Relaxed point defects in InGaAl2Sb4 (I-42m)

Each is one defect in a periodic cell, named by the atoms that it adds and removes. Nearby atoms may have rearranged, and its site needn't be the most stable one. Unless it was free, the lattice is the bulk crystal's, which may come from another functional.

One interstitial H atom (Al12Ga6HIn6Sb24, charge +1), loosely relaxed in r2SCAN:
49
Lattice="3.1366 -9.4097 -6.2196 3.1366 9.4097 -6.2196 9.4097 -3.1366 6.2196" pbc="T T T"
Al 6.277 -3.118 -9.368
Al 6.207 3.204 -9.253
Al 9.458 -0.088 -9.229
Sb 4.74 -4.728 -7.869
Sb 7.755 -1.541 -7.776
Sb 4.754 1.486 -7.8
Ga 6.553 -6.002 -6.485
In 3.141 -3.106 -6.203
In 9.454 -3.138 -6.201
Ga 6.279 0.008 -6.213
H 5.582 -7.114 -5.462
Sb 14.006 -4.795 -4.625
Sb 7.81 -4.743 -4.559
Sb 4.775 -1.473 -4.606
Sb 11.062 -1.484 -4.602
Sb 7.795 1.499 -4.631
Sb 4.78 4.78 -4.623
Sb 4.551 -8.002 -4.374
Al 6.313 3.152 -3.155
Al 9.434 -6.302 -3.105
Al 6.257 -3.109 -3.103
Al 12.541 -3.14 -3.112
Al 3.113 0.011 -3.128
Al 9.411 0.002 -3.111
Sb 4.7 1.614 -1.663
Sb 10.898 -10.89 -1.607
Sb 7.925 -7.908 -1.585
Sb 4.652 -4.621 -1.583
Sb 10.904 -4.635 -1.603
Sb 1.653 -1.643 -1.608
Sb 7.913 -1.635 -1.602
Sb 10.914 1.637 -1.612
Sb 7.919 4.632 -1.609
In 12.471 6.203 -0.064
Ga 9.418 -9.408 0.009
In 6.293 -6.266 0.008
Ga 3.138 -3.133 0.001
Ga 9.402 -3.144 -0.012
In 6.289 -0.006 0.017
In 12.537 0.009 0.008
Ga 9.403 3.114 -0.025
Sb 10.909 -7.893 1.599
Sb 7.918 -4.625 1.61
Sb 4.637 -1.64 1.603
Sb 10.899 -1.642 1.588
Sb 7.922 1.632 1.602
Al 9.409 -6.265 3.106
Al 6.278 -3.135 3.104
Al 9.41 -0.023 3.089

One interstitial H atom (Al12Ga6HIn6Sb24, charge -1), loosely relaxed in r2SCAN:
49
Lattice="3.1366 -9.4097 -6.2196 3.1366 9.4097 -6.2196 9.4097 -3.1366 6.2196" pbc="T T T"
In 6.33 -0.017 -12.282
Al 6.204 -3.209 -9.261
Al 9.38 0.018 -9.264
Al 6.269 3.157 -9.294
Sb 4.609 -4.953 -7.992
Sb 7.73 -1.522 -7.801
Sb 4.762 1.504 -7.803
Ga 6.21 -6.221 -6.301
In 9.468 -3.171 -6.288
Ga 6.262 -0.004 -6.198
In 9.405 3.148 -6.185
In 3.129 3.154 -6.189
Ga 6.27 6.299 -6.192
Ga 12.496 0.068 -6.075
Sb 7.758 -4.76 -4.67
Sb 4.819 -7.712 -4.555
Sb 14.039 -4.81 -4.58
Sb 4.748 -1.529 -4.633
Sb 10.993 -1.5 -4.569
Sb 7.757 1.506 -4.588
Sb 4.769 4.801 -4.591
Al 9.37 -6.274 -3.149
Al 6.288 -3.128 -3.123
Al 12.549 -3.136 -3.117
Al 3.144 -0.001 -3.125
Al 9.372 -0.003 -3.065
Al 6.324 3.213 -3.084
Al 12.554 3.167 -3.052
Sb 8.055 4.797 -1.773
Sb 10.919 -4.675 -1.651
Sb 4.616 1.698 -1.665
Sb 7.917 -7.902 -1.562
Sb 4.642 -4.607 -1.575
Sb 1.641 -1.591 -1.558
Sb 7.883 -1.644 -1.554
Sb 10.894 1.651 -1.578
Sb 10.906 -10.889 -1.295
In 12.59 -6.347 -0.09
Ga 9.366 3.225 -0.07
Ga 9.458 -3.193 -0.048
In 6.203 0.061 -0.036
Sb 7.858 1.694 1.531
Sb 7.967 -4.64 1.597
Sb 10.918 -1.696 1.567
Sb 4.588 -1.547 1.609
Sb 10.926 -7.849 1.664
H 7.773 -1.505 2.017
Al 8.95 -0.394 2.816
Al 6.642 -2.706 2.869

One interstitial H atom (Al12Ga6HIn6Sb24, atomic moments summing to 0.5 μB), loosely relaxed in r2SCAN:
49
Lattice="3.1366 -9.4097 -6.2196 3.1366 9.4097 -6.2196 9.4097 -3.1366 6.2196" pbc="T T T"
Al 6.288 -3.09 -9.377
Al 9.452 -0.084 -9.225
Al 6.187 3.188 -9.224
Sb 4.782 -4.711 -7.901
Sb 7.783 -1.553 -7.762
Sb 4.724 1.505 -7.76
Ga 6.441 -6.136 -6.444
In 9.436 -3.163 -6.166
In 3.169 -3.124 -6.233
Ga 6.294 0.014 -6.225
Ga 12.562 0.007 -6.194
H 5.51 -7.105 -5.572
Sb 7.779 -4.789 -4.597
Sb 14.002 -4.791 -4.641
Sb 4.788 -1.48 -4.623
Sb 11.071 -1.488 -4.595
Sb 7.824 1.507 -4.647
Sb 4.786 4.793 -4.628
Sb 4.442 -8.092 -4.224
Al 6.342 3.164 -3.177
Al 9.426 -6.285 -3.12
Al 6.278 -3.128 -3.127
Al 12.556 -3.136 -3.105
Al 3.148 0.015 -3.129
Al 9.425 0.007 -3.109
Sb 4.727 1.647 -1.707
Sb 10.912 -10.876 -1.597
Sb 7.949 -7.917 -1.597
Sb 4.65 -4.611 -1.593
Sb 10.911 -4.638 -1.604
Sb 1.664 -1.617 -1.605
Sb 7.917 -1.64 -1.609
Sb 10.925 1.643 -1.603
Sb 7.925 4.648 -1.607
In 6.307 -6.267 -0.027
Ga 3.146 -3.122 -0.001
Ga 9.409 -3.142 -0.007
In 6.274 0.009 -0.021
Ga 9.396 3.115 -0.026
In 12.488 6.227 -0.034
In 12.508 0 0.052
Sb 10.929 -7.885 1.603
Sb 7.916 -4.627 1.609
Sb 4.646 -1.624 1.6
Sb 10.876 -1.646 1.63
Sb 7.907 1.632 1.586
Al 9.425 -6.255 3.108
Al 6.287 -3.118 3.106
Al 9.405 0.015 3.105
